Relaxed structures: amorphous SiO2/HfO2 with an oxide layer of 75% Lu and 25% Ce

Each slab has the added oxide between SiO2 below and HfO2 above. Learned potentials melted, quenched and relaxed it. DFT then relaxed only its middle, for up to 12 steps.

A slab (Ce2Hf24Lu6O109Si24), relaxed in r2SCAN:
165
Lattice="10.5 0 0 0 10.5 0 0 0 30" pbc="T T F"
O 8.882 0.385 5.495
O 0.942 1.291 5.588
O 3.593 0.827 5.722
O 0.524 9.231 5.717
O 6.196 0.616 5.807
O 0.556 6.672 5.949
Si 10.387 0.167 6.075
O 2.601 3.229 6.23
Si 7.65 1.052 6.34
Si 2.325 1.642 6.331
O 7.774 2.646 6.288
O 9.667 4.363 6.446
O 2.803 8.039 6.454
O 5.389 7.23 6.637
Si 1.197 8.036 6.57
Si 4.857 0.524 6.705
O 7.023 5.058 6.711
O 4.294 5.002 7.042
Si 0.125 5.529 7.015
Si 8.195 3.984 7.067
Si 5.708 5.776 7.298
Si 4.173 8.086 7.314
Si 2.924 4.26 7.445
O 4.696 9.592 7.407
O 10.269 0.291 7.685
O 1.544 5.079 7.675
O 7.701 0.554 7.892
O 2.305 1.253 7.934
O 4.858 1.587 7.963
O 9.619 6.216 8.109
O 0.794 8.129 8.167
O 8.791 8.791 8.589
Si 8.999 10.402 8.595
O 8.339 3.732 8.663
Si 3.509 1.893 8.841
O 3.883 7.493 8.808
Si 9.894 7.629 8.846
O 3.242 3.494 8.85
O 5.988 5.991 8.886
Si 4.766 6.542 9.839
O 9.441 0.343 10.103
O 10.235 4.239 10.056
Si 8.61 4.088 10.243
O 3.669 1.399 10.325
O 10.192 7.407 10.401
O 3.659 5.583 10.499
O 8.003 5.52 10.815
Ce 1.457 4.827 10.917
O 5.655 6.949 11.152
O 8.174 2.932 11.259
Si 9.772 0.001 11.643
Si 3.643 1.935 11.865
O 3.054 3.438 11.941
Si 6.835 5.98 11.872
O 1.695 6.799 11.888
Si 0.344 7.717 11.882
O 0.515 9.424 11.908
O 5.995 4.578 12.191
O 8.435 9.878 12.268
O 2.818 0.774 12.613
O 10.305 1.25 12.564
O 5.094 1.825 12.587
O 0.464 3.92 12.599
Lu 4.099 5.303 12.691
Lu 7.005 2.772 12.999
O 9.883 7.306 13.039
O 5.991 9.184 13.029
O 7.073 6.64 13.283
Si 10.393 2.711 13.452
Si 7.437 9.73 13.516
Hf 1.37 0.073 14.006
Ce 4.614 10.424 14.034
O 7.081 0.728 14.127
O 2.773 9.011 14.091
O 8.998 3.061 14.203
O 4.121 6.812 14.205
O 1.001 2.096 14.5
O 3.904 4.053 14.57
O 7.905 8.886 14.83
O 6.49 3.923 14.891
O 0.047 9.659 14.935
Si 2.958 7.63 14.974
Lu 9.764 7.639 15.092
O 2.969 0.824 15.331
O 1.45 7.12 15.347
Lu 6.441 7.205 15.273
O 1.358 4.34 15.636
O 8.326 5.99 15.588
Hf 2.659 2.774 15.658
Si 5.111 4.215 15.685
O 5.42 9.473 15.842
Hf 8.304 4.079 15.989
Lu 7.241 0.149 16.392
O 5.275 5.61 16.493
O 3.455 7.869 16.518
O 7.506 2.228 16.731
O 4.632 3 16.671
Si 0.975 4.286 17.178
O 10.083 7.735 17.312
O 9.889 4.032 17.388
Hf 1.548 7.628 17.46
O 1.853 2.909 17.6
O 6.999 7.528 17.597
O 8.716 10.092 17.68
O 7.407 4.461 17.821
Lu 4.413 9.41 17.883
O 5.756 0.653 18.028
O 1.562 5.574 17.965
O 2.163 9.519 17.963
Hf 6.181 2.608 18.265
Hf 5.76 6.105 18.559
Hf 8.675 7.87 18.89
O 5.274 4.211 19.161
O 4.551 7.626 19.169
Hf 8.869 4.441 19.327
Hf 8.979 0.412 19.422
O 9.856 6.174 19.454
O 1.671 7.603 19.547
O 3.127 0.736 19.688
O 0.444 1.036 19.665
Hf 1.89 2.449 19.672
O 7.786 2.385 19.66
O 10.083 9.2 19.702
O 0.304 3.812 19.85
O 7.43 6.096 19.774
Hf 1.517 9.699 19.826
O 2.804 4.271 19.914
O 7.56 9.425 19.858
Hf 1.289 5.691 20.086
O 5.238 2.372 20.895
O 5.168 5.953 21.036
O 5.158 9.483 21.02
Hf 4.267 4.162 21.371
O 8.596 4.243 21.395
Hf 4.239 0.691 21.541
O 8.62 0.703 21.477
Hf 4.297 7.714 21.515
O 8.632 7.656 21.478
O 2.696 9.388 21.509
O 2.757 2.394 21.572
O 2.679 6.127 21.557
Hf 7.149 2.448 21.814
Hf 7.148 5.951 21.814
Hf 7.149 9.449 21.817
O 6.259 0.699 22.439
O 6.26 4.199 22.432
O 6.258 7.699 22.441
O 0.234 2.439 22.471
O 0.233 5.945 22.473
O 0.233 9.443 22.482
Hf 9.671 0.697 23.187
Hf 9.672 4.197 23.174
Hf 9.671 7.697 23.183
O 3.311 0.695 23.36
Hf 1.984 2.444 23.407
O 3.313 4.199 23.359
Hf 1.985 5.946 23.409
O 3.315 7.697 23.37
Hf 1.986 9.443 23.413
O 8.456 2.447 23.534
O 8.454 5.941 23.529
O 8.454 9.443 23.54
O 0.946 4.192 24.247
O 0.945 0.697 24.256
O 0.944 7.691 24.254

A slab (Ce2Hf24Lu6O109Si24), relaxed in r2SCAN:
165
Lattice="10.5 0 0 0 10.5 0 0 0 29" pbc="T T F"
O 8.595 2.858 5.171
O 0.786 3.398 5.348
O 10.207 0.818 5.436
O 5.875 2.416 5.493
O 2.65 5.409 5.51
O 3.262 2.797 5.646
O 3.583 8.041 5.72
O 1.741 9.798 5.712
Si 10.053 2.413 5.774
O 4.184 0.282 5.932
Si 7.246 3.088 6.073
Si 2.167 3.931 6.051
O 9.866 8.601 6.13
Si 4.482 1.883 6.177
Si 0.245 10.005 6.246
O 5.073 6.066 6.284
Si 3.532 6.531 6.324
O 7.477 7.368 6.321
Si 3.209 9.513 6.307
O 7.181 4.684 6.355
Si 6.567 6.095 6.858
Si 8.673 8.107 7.154
O 10.048 2.59 7.384
O 7.49 2.323 7.482
O 2.063 4.099 7.685
O 4.572 2.184 7.766
O 2.935 6.519 7.844
O 0.291 10.341 7.836
O 3.147 9.309 7.909
O 8.343 9.506 7.949
Si 8.811 2.454 8.404
O 8.938 7.068 8.423
O 6.499 6.269 8.479
Si 2.335 5.307 8.756
Si 9.527 10.202 8.846
O 8.873 1.119 9.246
Si 4.419 1.51 9.227
Si 3.223 10.045 9.317
O 2.798 1.131 9.351
O 8.675 3.644 9.445
O 4.021 4.986 9.388
O 4.827 10.405 9.451
Si 5.468 5.672 9.633
O 1.42 5.275 10.005
Si 9.262 7.094 10.05
O 0.34 7.473 10.169
O 10.111 9.909 10.293
O 5.107 2.285 10.424
O 2.421 9.221 10.424
O 6.379 4.584 10.507
Si 7.982 4.352 10.687
O 8.744 5.749 10.713
O 5.33 6.918 10.659
O 8.572 8.172 11.136
Si 1.373 8.241 11.15
Si 9.525 9.428 11.726
O 2.568 3.344 11.8
Ce 4.433 3.315 12.143
O 8.192 3.525 12.086
O 2.316 7.312 12.053
Lu 1.64 5.267 12.182
Si 5.085 6.856 12.255
O 0.506 9.026 12.327
O 4.155 5.564 12.66
O 4.908 8.427 12.668
O 8.573 10.128 12.764
O 10.267 5.98 12.913
O 6.402 6.508 13.22
Lu 7.163 8.616 13.345
Si 7.788 3.544 13.646
Lu 2.978 8.668 13.735
O 6.19 3.79 13.834
O 3.569 2.408 14.295
O 1.852 4.691 14.277
Si 9.521 6.124 14.279
O 8.486 4.786 14.503
O 8.642 7.486 14.587
O 8.278 2.359 14.666
O 4.152 7.21 14.934
O 6.437 9.788 14.908
Hf 5.545 5.576 14.953
O 1.538 7.941 15.024
Si 2.725 3.599 15.052
O 3.75 9.944 15.28
O 3.971 4.538 15.625
O 10.289 6.052 15.714
Lu 4.583 1.286 15.851
Lu 7.813 0.475 16.081
O 1.811 2.928 16.215
Ce 2.062 6.486 16.238
Hf 5.048 8.661 16.18
O 6.335 7.084 16.279
Hf 8.245 3.51 16.474
O 6.649 4.743 16.581
O 6.55 2.21 16.709
Hf 9.203 7.553 16.76
O 8.784 9.398 16.895
O 5.773 10.292 17.321
O 9.065 1.868 17.403
O 3.839 7.822 17.572
O 9.681 4.35 17.668
O 0.47 7.787 17.655
O 4.02 1.897 17.752
Hf 0.942 3.24 17.982
O 1.872 5.12 17.95
O 4.586 4.926 18.124
Hf 6.274 6.255 18.232
Hf 5.522 3.199 18.279
O 8.278 6.585 18.274
O 0.911 1.316 18.622
O 6.192 8.313 18.785
Si 6.276 9.948 18.855
O 7.136 4.406 19.055
O 7.555 0.329 19.177
Hf 9.48 1.12 19.34
Hf 9.03 4.97 19.533
Hf 0.818 8.228 19.541
Hf 3.985 8.262 19.544
O 2.412 9.532 19.467
Lu 2.971 1.233 19.569
O 2.202 3.291 19.618
Hf 3.196 5.04 19.611
O 2.421 6.917 19.815
O 9.896 3.097 19.934
O 4.998 10.17 19.905
O 4.984 6.448 20.018
O 10.226 9.889 20.048
O 4.85 2.975 20.072
O 10.254 6.487 20.089
O 3.669 1.287 21.698
O 8.92 1.292 21.692
O 3.665 4.79 21.695
O 8.914 4.792 21.693
O 3.668 8.29 21.698
O 8.917 8.284 21.695
O 0.945 1.285 21.894
O 6.197 1.287 21.884
O 0.943 4.787 21.898
O 6.193 4.787 21.886
O 0.945 8.28 21.896
O 6.194 8.287 21.886
Hf 5.079 3.036 22.176
Hf 10.33 3.036 22.179
Hf 5.079 6.536 22.175
Hf 10.329 6.534 22.185
Hf 5.078 10.037 22.18
Hf 10.332 10.034 22.178
Hf 2.416 1.284 23.283
Hf 7.666 1.287 23.275
Hf 2.417 4.784 23.284
Hf 7.663 4.786 23.276
Hf 2.416 8.283 23.285
Hf 7.664 8.285 23.277
O 3.709 3.035 23.649
O 8.957 3.038 23.648
O 8.958 10.039 23.645
O 1.268 3.035 23.71
O 6.516 3.036 23.702
O 1.27 6.534 23.716
O 3.712 6.536 23.652
O 6.517 6.537 23.701
O 8.958 6.535 23.657
O 1.268 10.033 23.708
O 3.71 10.039 23.655
O 6.517 10.037 23.703

A slab (Ce2Hf24Lu6O109Si24), relaxed in r2SCAN:
165
Lattice="10.5 0 0 0 10.5 0 0 0 29" pbc="T T F"
O 2.804 2.815 5.178
O 8.186 3.61 5.16
O 5.684 2.677 5.326
O 4.209 0.537 5.389
O 9.304 6.249 5.416
O 7.726 0.898 5.544
O 0.268 4.088 5.499
O 0.856 7.983 5.601
Si 4.201 2.12 5.751
Si 7.235 2.443 5.834
Si 9.264 4.665 5.833
O 8.827 8.846 5.843
O 6.186 9.282 5.822
O 3.549 8.567 5.909
Si 1.425 3.113 6.07
Si 9.853 7.605 6.152
Si 4.667 9.713 6.21
Si 7.643 9.903 6.235
O 0.707 1.694 6.464
Si 2.077 8.446 6.585
O 1.689 9.894 7.189
O 4.124 2.274 7.357
O 8.797 4.752 7.388
O 7.365 2.613 7.457
O 1.978 3.761 7.455
Si 0.971 0.713 7.747
O 2.145 7.383 7.817
O 10.065 7.369 7.779
O 4.688 10.034 7.799
O 7.71 10.076 7.846
Si 2.926 2.761 8.324
Si 7.881 3.848 8.374
O 10.11 0.345 8.509
Si 8.589 0.885 8.783
O 1.993 1.491 8.754
Si 0.854 7.152 8.782
O 8.886 2.586 9.031
O 0.886 5.651 9.449
Si 4.745 9.682 9.39
O 7.121 4.59 9.512
O 5.58 8.326 9.646
O 2.984 3.694 9.666
O 7.937 6.987 9.746
O 3.221 9.474 9.878
O 0.955 8.176 10.027
O 7.841 0.577 10.167
O 5.295 0.404 10.306
Si 1.731 4.492 10.385
Lu 9.172 5.518 10.503
Si 6.556 7.328 10.458
O 0.318 3.714 10.755
Si 6.558 1.184 10.947
O 6.209 2.763 10.86
O 5.638 5.986 10.905
Si 2.227 8.798 10.931
Si 6.319 4.413 11.247
O 2.28 5.035 11.749
O 2.862 7.586 11.805
O 7.788 4.741 11.924
O 7.016 8.034 11.878
O 9.212 2.095 12.059
O 9.591 6.822 12.121
O 1.565 9.655 12.123
Si 0.09 2.965 12.234
O 1.334 2.001 12.438
O 6.935 0.882 12.533
O 5.286 4.297 12.591
Lu 3.788 5.912 12.763
Si 8.322 7.684 12.763
O 9.19 9.011 13.142
Si 8.23 1.619 13.24
Lu 0.89 7.833 13.206
O 10.323 4.04 13.378
O 4.168 0.817 13.571
Ce 2.175 0.864 13.966
Lu 8.475 4.753 14.008
O 7.545 2.819 14.084
O 7.845 6.866 14.061
Ce 5.214 2.613 14.2
O 9.099 0.809 14.339
O 3.139 3.111 14.377
O 2.489 6.698 14.42
Si 9.518 9.762 14.581
O 0.633 9.572 14.654
O 0.037 6.59 15.04
O 4.943 4.413 15.727
Si 1.531 6.486 15.733
O 8.68 9.09 15.727
O 1.663 1.752 16.039
O 7.705 5.09 16.042
Lu 8.667 7.058 16.108
O 4.663 1.773 16.317
Hf 3.078 3.252 16.38
O 1.709 5.027 16.51
O 1.646 7.648 16.869
Hf 6.176 4.923 17.3
O 7.302 7.11 17.741
Lu 0.36 1.465 17.752
O 6.899 3.026 17.782
O 9.67 3.335 17.925
O 4.386 3.626 18.025
O 4.803 6.726 17.981
O 9.958 6.655 18.001
O 4.499 10 18.012
O 9.723 10.098 17.975
O 6.962 10.291 17.953
Hf 5.67 1.409 18.09
Hf 0.479 4.802 18.324
Hf 0.63 8.641 18.348
O 1.788 3.026 18.354
Hf 5.958 8.517 18.379
O 1.676 10.475 18.547
O 7.339 5.042 19.307
Hf 8.275 3.193 19.445
O 2.099 5.264 19.44
Hf 3.542 6.679 19.536
Hf 8.47 6.729 19.519
Hf 3.29 10.052 19.546
Hf 8.413 10.338 19.519
Hf 3.298 3.483 19.622
O 2.194 8.242 19.562
O 4.248 1.51 19.785
O 7.147 1.501 19.764
O 7.342 8.5 19.842
O 9.744 1.501 19.934
O 9.833 4.974 20.02
O 4.678 8.448 20.043
O 9.898 8.433 19.997
O 4.562 5.005 20.142
O 3.407 3.227 21.673
O 8.658 3.235 21.676
O 3.413 6.733 21.672
O 8.661 6.732 21.677
O 3.411 10.239 21.676
O 8.662 10.232 21.677
O 0.686 3.233 21.872
O 5.936 3.23 21.87
O 0.688 6.731 21.866
O 5.939 6.733 21.873
O 0.688 10.232 21.874
O 5.94 10.233 21.867
Hf 4.821 1.481 22.16
Hf 10.074 1.482 22.16
Hf 4.825 4.981 22.156
Hf 10.072 4.982 22.161
Hf 4.826 8.483 22.158
Hf 10.074 8.481 22.161
Hf 2.159 3.231 23.259
Hf 7.407 3.231 23.26
Hf 2.16 6.73 23.255
Hf 7.411 6.731 23.263
Hf 2.16 10.232 23.262
Hf 7.409 10.232 23.26
O 3.453 1.483 23.636
O 8.701 1.484 23.631
O 3.454 4.981 23.626
O 8.703 4.984 23.636
O 3.454 8.484 23.628
O 8.704 8.482 23.634
O 1.011 1.482 23.688
O 6.26 1.481 23.686
O 1.013 4.984 23.686
O 6.262 4.982 23.685
O 1.013 8.479 23.686
O 6.263 8.485 23.688

A slab (Ce2Hf24Lu6O109Si24), relaxed in r2SCAN:
165
Lattice="10.5 0 0 0 10.5 0 0 0 29" pbc="T T F"
O 7.322 1.73 5.196
O 6.641 9.567 5.276
O 9.236 10.458 5.305
O 0.609 8.67 5.421
O 7.77 4.581 5.514
O 7.495 7.1 5.462
Si 7.697 0.242 5.748
O 1.306 0.767 5.665
O 10.034 6.24 5.727
O 2.22 6.694 5.921
O 4.83 7.526 5.864
Si 6.352 8.117 6.008
Si 0.179 10.134 5.959
O 3.028 2.708 6.135
Si 7.357 3.101 6.103
Si 8.454 5.959 6.104
O 4.219 4.967 6.224
Si 0.727 7.261 6.222
Si 3.73 6.478 6.488
O 5.844 3.1 6.72
Si 1.938 1.7 6.837
Si 4.263 3.494 6.891
O 8.655 2.882 7.031
O 7.672 0.173 7.383
O 0.671 2.4 7.637
O 6.643 8.289 7.591
O 0.143 10.117 7.59
O 8.443 6.073 7.737
O 0.541 7.594 7.822
O 2.887 0.908 7.923
O 3.634 6.554 8.086
Si 9.725 2.888 8.219
Si 7.491 9.409 8.391
O 3.903 3.24 8.483
Si 0.024 8.908 8.67
O 10.012 4.357 8.853
O 8.906 8.834 8.895
Si 3.598 1.742 9.096
Si 8.913 5.462 9.184
O 4.762 0.756 9.618
O 9.087 2.222 9.585
Si 3.496 7.082 9.611
O 4.053 8.63 9.626
O 6.677 9.675 9.785
O 7.805 4.553 9.993
O 0.702 9.412 10.016
O 9.722 6.569 10.097
O 1.946 6.929 10.116
Si 5.052 9.77 10.206
O 2.585 1.987 10.281
O 4.395 6.216 10.641
Si 8.276 3.118 10.767
Si 0.597 6.661 10.986
O 7.231 2.092 11.399
Si 0.311 9.495 11.589
Si 2.532 2.684 11.711
O 3.129 4.165 11.698
O 5.22 9.695 11.795
O 0.731 5.37 11.887
O 0.955 2.728 11.983
O 9.154 3.718 12.028
Si 4.063 5.434 12.047
O 9.293 9.841 12.023
Lu 7.259 0.104 12.09
O 0.436 7.909 12.054
O 1.392 10.405 12.314
Si 0.148 4.002 12.551
O 5.412 4.753 12.64
O 3.255 1.713 12.796
O 3.477 6.516 13.114
Si 2.427 0.471 13.446
Lu 4.961 8.262 13.704
O 6.977 9.22 13.746
Lu 9.148 8.47 13.978
O 3.282 9.723 13.989
O 0.625 4.133 14.073
O 9.462 6.388 14.121
Si 5.751 4.874 14.226
O 6.316 6.396 14.44
O 7.088 4.048 14.666
O 1.608 1.009 14.758
Ce 1.503 6.341 14.834
O 8.343 0.542 15.014
O 0.468 8.327 15.062
O 4.571 4.459 15.215
Hf 8.129 5.787 15.416
O 5.255 8.63 15.706
Lu 1.228 2.936 15.796
Lu 7.737 2.363 15.886
O 8.227 8.033 15.863
Lu 1.932 9.598 15.866
Hf 6.949 9.817 15.928
O 9.299 4.161 16.029
O 2.175 4.848 16.115
O 2.85 7.569 16.058
O 5.943 1.105 16.171
O 3.013 2.498 17.162
Hf 4.021 4.441 17.172
O 8.013 5.953 17.467
Hf 4.339 8.074 17.502
O 3.223 10.02 17.487
O 5.146 6.191 17.648
O 0.638 9.734 17.59
O 0.436 2.926 17.729
O 0.249 6.225 17.712
Ce 9.57 8.207 17.748
O 8.14 9.975 17.724
Hf 4.572 1.123 17.816
O 5.416 3.083 17.787
O 5.619 9.699 17.823
O 8.195 2.691 17.951
Hf 9.49 4.4 18.103
O 2.795 4.686 18.83
O 2.839 7.863 18.904
Hf 1.772 2.724 19.201
Hf 6.775 6.238 19.173
Hf 1.812 9.922 19.219
Hf 6.792 3.052 19.301
Hf 1.584 6.305 19.261
O 8.098 7.907 19.337
Hf 6.926 9.591 19.298
O 3.129 1.148 19.393
O 5.96 1.09 19.553
O 8.109 4.648 19.593
O 0.596 1.04 19.744
O 0.386 4.524 19.748
O 5.6 8.003 19.659
O 0.432 8.127 19.719
O 5.598 4.647 19.789
O 1.592 2.817 21.374
O 6.84 2.821 21.367
O 1.594 6.322 21.373
O 6.842 6.318 21.365
O 1.593 9.819 21.378
O 6.843 9.819 21.367
O 4.311 2.819 21.559
O 9.566 2.821 21.567
O 4.316 6.32 21.567
O 9.564 6.323 21.562
O 4.315 9.822 21.56
O 9.568 9.819 21.567
Hf 5.431 1.071 21.846
Hf 5.429 4.569 21.849
Hf 5.431 8.072 21.847
Hf 0.183 1.071 21.859
Hf 0.179 4.573 21.852
Hf 0.183 8.07 21.858
Hf 2.845 2.818 22.957
Hf 8.092 2.819 22.953
Hf 2.845 6.319 22.957
Hf 8.092 6.319 22.952
Hf 2.85 9.819 22.958
Hf 8.095 9.818 22.953
O 1.551 1.071 23.335
O 6.799 1.072 23.32
O 1.547 4.574 23.325
O 6.795 4.57 23.324
O 1.553 8.069 23.332
O 6.799 8.071 23.321
O 3.995 1.07 23.376
O 9.24 1.069 23.38
O 3.989 4.566 23.377
O 9.237 4.572 23.376
O 3.995 8.073 23.376
O 9.241 8.067 23.38

A slab (Ce2Hf24Lu6O109Si24), relaxed in r2SCAN:
165
Lattice="10.5 0 0 0 10.5 0 0 0 29" pbc="T T F"
O 9.89 1.242 5.128
O 2.17 0.05 5.169
O 4.675 0.869 5.194
O 7.197 1.579 5.371
O 4.207 8.718 5.53
O 5.341 3.475 5.649
Si 0.76 0.581 5.822
Si 3.661 10.243 5.799
Si 5.706 1.906 5.914
O 4.379 6.017 5.908
O 2.787 3.875 6.011
Si 8.631 1.666 6.121
Si 4.265 4.461 6.363
Si 4.683 7.5 6.521
O 0.191 9.733 6.528
O 1.183 1.843 6.747
O 8.65 3.185 6.71
O 0.354 4.46 6.679
O 6.298 7.531 6.782
Si 1.56 3.396 6.958
O 8.454 5.859 7.085
Si 9.352 4.511 7.314
O 8.646 0.603 7.364
O 3.704 10.429 7.424
O 5.608 1.663 7.531
Si 7.62 7.162 7.669
O 8.622 8.437 7.666
Si 9.533 9.768 7.671
O 3.813 7.754 7.877
O 4.452 4.374 7.987
Si 4.726 0.668 8.454
O 2.054 3.38 8.503
O 9.582 4.357 8.91
O 10.398 9.56 9.025
Si 3.241 4.355 9.071
O 2.668 5.845 9.241
O 7.058 6.804 9.159
Si 3.297 7.323 9.329
O 10.495 6.74 9.372
O 5.706 10.258 9.383
O 3.831 1.432 9.578
Si 0.437 8.25 9.82
O 2.077 8.264 9.856
Si 10.069 5.337 10.091
O 4.623 7.303 10.252
O 3.791 3.845 10.489
Si 6.222 7.25 10.47
Si 3.459 2.287 10.906
O 0.711 4.656 11.047
O 6.791 8.641 11.043
Si 5.949 10.055 11.018
O 8.831 5.596 11.081
O 1.864 2.252 11.172
O 10.175 8.386 11.235
O 6.381 6.129 11.687
O 6.729 0.715 11.822
O 4.55 9.744 11.777
Si 0.838 3.244 11.904
O 7.129 3.629 11.916
Si 7.672 5.108 12.057
O 1.438 10.105 12.241
O 4.248 1.982 12.255
O 9.98 2.557 12.289
Si 0.241 9.081 12.559
Hf 6.102 2.283 13.007
O 3.472 7.111 13.032
O 1.556 3.777 13.348
Ce 3.149 9.273 13.277
O 0.907 7.914 13.471
O 8.068 5.576 13.555
O 9.671 9.65 13.645
Lu 5.162 6.075 13.687
Lu 9.414 1.253 13.842
Lu 1.837 6.074 13.939
O 5.499 4.049 14.016
O 7.602 2.096 14.357
Si 1.424 3.252 14.945
Si 8.073 6.271 15.026
O 5.255 1.621 15.091
O 3.623 5.415 15.134
O 6.54 6.916 15.129
O 0.263 2.193 15.224
O 9.149 7.417 15.204
O 4.33 9.252 15.201
O 1.693 10.063 15.174
O 2.809 2.576 15.466
Hf 0.17 8.674 15.509
O 1.169 4.682 15.63
Hf 4.585 3.515 15.729
O 1.623 7.303 15.742
O 8.854 0.391 15.884
O 8.313 5.138 16.13
Hf 7.151 1.442 16.24
Ce 3.358 0.323 16.459
Lu 5.618 8.211 16.576
Hf 2.429 5.821 16.968
Lu 10.267 1.272 17.229
O 6.279 10.271 17.171
O 8.511 2.597 17.326
O 5.774 2.729 17.327
O 3.806 7.305 17.404
O 3.979 4.439 17.469
O 10.131 9.227 17.474
Hf 9.285 4.469 17.7
O 0.43 6.088 17.728
O 1.732 0.508 17.754
O 0.472 3.302 17.951
O 6.196 7.145 18.359
O 4.091 10.238 18.503
O 8.922 7.334 18.94
Si 9.309 8.926 18.854
Hf 4.914 3.397 19.036
O 7.934 4.787 19.102
O 8.043 9.861 19.137
O 3.149 2.573 19.22
O 2.529 5.677 19.166
Hf 6.007 10.325 19.246
Hf 4.121 7.053 19.375
Hf 0.815 6.845 19.506
Hf 1.391 3.323 19.686
O 2.441 8.197 19.66
Hf 7.317 6.452 19.778
Lu 2.24 10.376 19.753
O 5.63 1.648 19.971
O 5.302 5.272 20.024
O 0.023 8.843 19.998
O 0.616 1.567 20.082
O 0.173 5.027 20.139
O 5.352 8.606 20.16
O 3.832 3.372 21.717
O 9.082 3.365 21.713
O 3.824 6.881 21.721
O 9.076 6.875 21.713
O 3.822 10.379 21.718
O 9.073 10.376 21.711
O 1.11 3.373 21.905
O 6.359 3.374 21.905
O 1.103 6.875 21.912
O 6.351 6.876 21.915
O 1.101 10.376 21.912
O 6.35 10.374 21.913
Hf 5.238 1.626 22.2
Hf 10.488 1.625 22.197
Hf 5.242 5.123 22.201
Hf 10.493 5.121 22.196
Hf 5.236 8.627 22.206
Hf 10.487 8.626 22.198
Hf 2.575 3.373 23.299
Hf 7.827 3.37 23.296
Hf 2.573 6.875 23.303
Hf 7.826 6.873 23.298
Hf 2.571 10.376 23.302
Hf 7.823 10.374 23.298
O 1.424 1.629 23.727
O 3.866 1.626 23.674
O 6.676 1.627 23.726
O 9.116 1.62 23.671
O 1.43 5.123 23.725
O 3.87 5.124 23.67
O 6.682 5.121 23.726
O 9.121 5.12 23.664
O 1.424 8.626 23.725
O 3.865 8.631 23.678
O 6.677 8.624 23.728
O 9.117 8.625 23.668
